Relaxed surfaces of Ag2Ta2O7 (Fd-3m)

Miller indices refer to the conventional cell with roughly a = 10.4 Å. A slab's termination, or an adsorbate's site, needn't be the most stable one. Unless it was free, the lattice is the bulk crystal's, which may come from another functional.

A (311) slab (16 Ag, 56 O and 16 Ta atoms, net moment 6 μB), relaxed in r2SCAN with the first 38 atoms held:
88
Lattice="7.3514 0 0 -3.6757 12.191 0 0 0 28.6441" pbc="T T F"
O 1.838 0.298 11.73
O -0.424 1.833 11.79
O 4.1 1.833 11.79
O 1.838 8.312 11.971
O 5.514 4.135 12.212
Ta 0 0 12.363
Ta 3.676 0 12.363
Ta -1.838 6.095 12.363
Ag 1.838 6.095 12.363
O -1.838 8.056 12.514
O 1.838 3.879 12.755
O -0.424 10.358 12.936
O 4.1 10.358 12.936
O 1.838 11.893 12.996
O -0.424 5.925 13.719
O 4.1 5.925 13.719
Ag 0 3.325 13.93
Ag 3.676 3.325 13.93
Ta -1.838 9.42 13.93
Ag 1.838 9.42 13.93
O 0.424 0.724 14.141
O 3.251 0.724 14.141
O 1.838 6.948 14.865
O -0.424 8.482 14.925
O 4.1 8.482 14.925
O 5.514 2.771 15.106
O -1.838 10.784 15.347
Ta 1.838 0.554 15.498
Ag 5.514 0.554 15.498
Ta 0 6.65 15.498
Ta 3.676 6.65 15.498
O 1.838 2.515 15.649
O 1.838 10.529 15.889
O 0.424 4.817 16.07
O 3.251 4.817 16.07
O -1.838 6.351 16.13
O 0.424 0.384 16.854
O 3.251 0.384 16.854
O -0.047 4.03 7.564
O 2.742 11.864 7.697
Ag -0.029 1.79 7.812
O 5.292 5.813 8.47
Ta -0.163 5.196 8.941
O 1.789 5.708 8.936
O 1.587 1.289 9.134
O 1.465 9.658 9.321
Ta 1.944 11.502 9.295
Ta 3.661 5.462 9.355
O 5.477 1.382 9.466
Ag -1.747 11.492 9.54
O 3.929 3.738 9.839
O -1.651 9.512 10.017
O -0.305 3.757 10.069
O 0.274 11.716 10.423
O 3.376 11.429 10.509
Ta 5.498 2.672 10.831
O -0.646 6.258 10.786
Ag 0.145 8.855 10.823
Ag 1.767 2.626 10.875
Ag 3.772 8.889 10.912
O 3.887 6.306 10.973
Ag 5.593 3.862 16.846
Ag 3.728 9.913 16.796
Ag 0.107 9.894 16.909
Ta 1.857 3.86 17.074
O 3.164 7.575 17.196
O 0.463 7.266 17.414
O 5.521 1.825 17.643
O 3.127 2.787 17.931
O 0.461 2.888 18.212
O -1.503 9.152 18.181
Ta 0.03 1.135 18.51
O 5.514 4.953 18.541
Ag -1.599 7.057 18.524
O 1.755 5.233 18.567
Ta 2.13 7.094 18.631
Ta 4.001 1.244 18.75
O 3.659 10.694 18.932
Ag -1.725 10.889 19.133
O 0.22 11.371 19.311
O 1.744 0.736 19.356
O 1.642 8.716 19.549
O 5.888 0.49 19.602
O 3.775 6.582 19.593
Ag 3.975 4.485 19.868
Ta 1.993 10.611 19.941
O 4.108 2.44 20.152
O 2.23 10.607 21.644

A (311) slab (16 Ag, 56 O and 16 Ta atoms, net moment 8 μB), relaxed in r2SCAN with the first 38 atoms held:
88
Lattice="7.3514 0 0 -3.6757 12.191 0 0 0 28.6441" pbc="T T F"
O 1.838 0.298 11.73
O -0.424 1.833 11.79
O 4.1 1.833 11.79
O 1.838 8.312 11.971
O 5.514 4.135 12.212
Ta 0 0 12.363
Ta 3.676 0 12.363
Ta -1.838 6.095 12.363
Ag 1.838 6.095 12.363
O -1.838 8.056 12.514
O 1.838 3.879 12.755
O -0.424 10.358 12.936
O 4.1 10.358 12.936
O 1.838 11.893 12.996
O -0.424 5.925 13.719
O 4.1 5.925 13.719
Ag 0 3.325 13.93
Ag 3.676 3.325 13.93
Ta -1.838 9.42 13.93
Ag 1.838 9.42 13.93
O 0.424 0.724 14.141
O 3.251 0.724 14.141
O 1.838 6.948 14.865
O -0.424 8.482 14.925
O 4.1 8.482 14.925
O 5.514 2.771 15.106
O -1.838 10.784 15.347
Ta 1.838 0.554 15.498
Ag 5.514 0.554 15.498
Ta 0 6.65 15.498
Ta 3.676 6.65 15.498
O 1.838 2.515 15.649
O 1.838 10.529 15.889
O 0.424 4.817 16.07
O 3.251 4.817 16.07
O -1.838 6.351 16.13
O 0.424 0.384 16.854
O 3.251 0.384 16.854
O -0.041 4.016 7.57
O 2.82 11.903 7.736
Ag -0.061 1.781 7.812
O 5.3 5.81 8.47
Ta -0.158 5.189 8.941
O 1.793 5.707 8.934
O 1.651 1.355 9.064
O 1.441 9.663 9.262
Ta 1.933 11.49 9.303
Ta 3.665 5.464 9.354
O 5.463 1.392 9.454
Ag -1.788 11.498 9.494
O 3.932 3.742 9.839
O -1.643 9.482 9.978
O -0.305 3.759 10.076
O 3.331 11.401 10.543
O 0.321 11.713 10.464
Ta 5.492 2.668 10.829
O -0.636 6.265 10.789
Ag 0.148 8.837 10.809
Ag 1.761 2.618 10.878
Ag 3.798 8.902 10.926
O 3.892 6.304 10.973
Ag 5.593 3.862 16.845
Ag 3.729 9.912 16.793
Ag 0.106 9.893 16.907
Ta 1.858 3.859 17.073
O 3.161 7.576 17.195
O 0.461 7.263 17.416
O 5.522 1.83 17.645
O 3.126 2.785 17.93
O 0.462 2.891 18.213
O -1.503 9.149 18.181
Ta 0.029 1.138 18.508
O 5.516 4.951 18.54
Ag -1.599 7.055 18.525
O 1.757 5.231 18.569
Ta 2.13 7.092 18.631
Ta 4 1.241 18.748
O 3.657 10.68 18.933
Ag -1.727 10.886 19.133
O 0.217 11.368 19.31
O 1.741 0.732 19.356
O 5.887 0.484 19.595
O 3.78 6.582 19.588
O 1.638 8.71 19.553
Ag 3.975 4.482 19.865
Ta 1.992 10.606 19.939
O 4.105 2.435 20.151
O 2.229 10.608 21.642
